Relaxed crystal structures

Ti6Al2C (Fm-3m), relaxed in OFR2:
{"group": "Fm-3m", "cell": {"a": 8.256}, "sites": [["Ti", "24e", 0.2549, 0, 0], ["Al", "8c", 0.25, 0.25, 0.25], ["C", "4a", 0, 0, 0]]}
